Relaxed crystal structures

Mg2CoH6 (Fm-3m), relaxed in PBEsol:
{"group": "Fm-3m", "cell": {"a": 6.324}, "sites": [["Mg", "8c", 0.25, 0.25, 0.25], ["Co", "4a", 0, 0, 0], ["H", "24e", 0.2482, 0, 0]]}

MgFeAlH6 (F-43m), relaxed in r2SCAN:
{"group": "F-43m", "cell": {"a": 6.194}, "sites": [["Mg", "4c", 0.25, 0.25, 0.25], ["Al", "4d", 0.75, 0.75, 0.75], ["Fe", "4a", 0, 0, 0], ["H", "24f", 0.2547, 0, 0]]}

KInH3 (Pm-3m), relaxed in PBEsol:
{"group": "Pm-3m", "cell": {"a": 4.187}, "sites": [["K", "1a", 0, 0, 0], ["In", "1b", 0.5, 0.5, 0.5], ["H", "3c", 0, 0.5, 0.5]]}

RbInH3 (Pm-3m), relaxed in PBEsol:
{"group": "Pm-3m", "cell": {"a": 4.245}, "sites": [["Rb", "1a", 0, 0, 0], ["In", "1b", 0.5, 0.5, 0.5], ["H", "3c", 0, 0.5, 0.5]]}
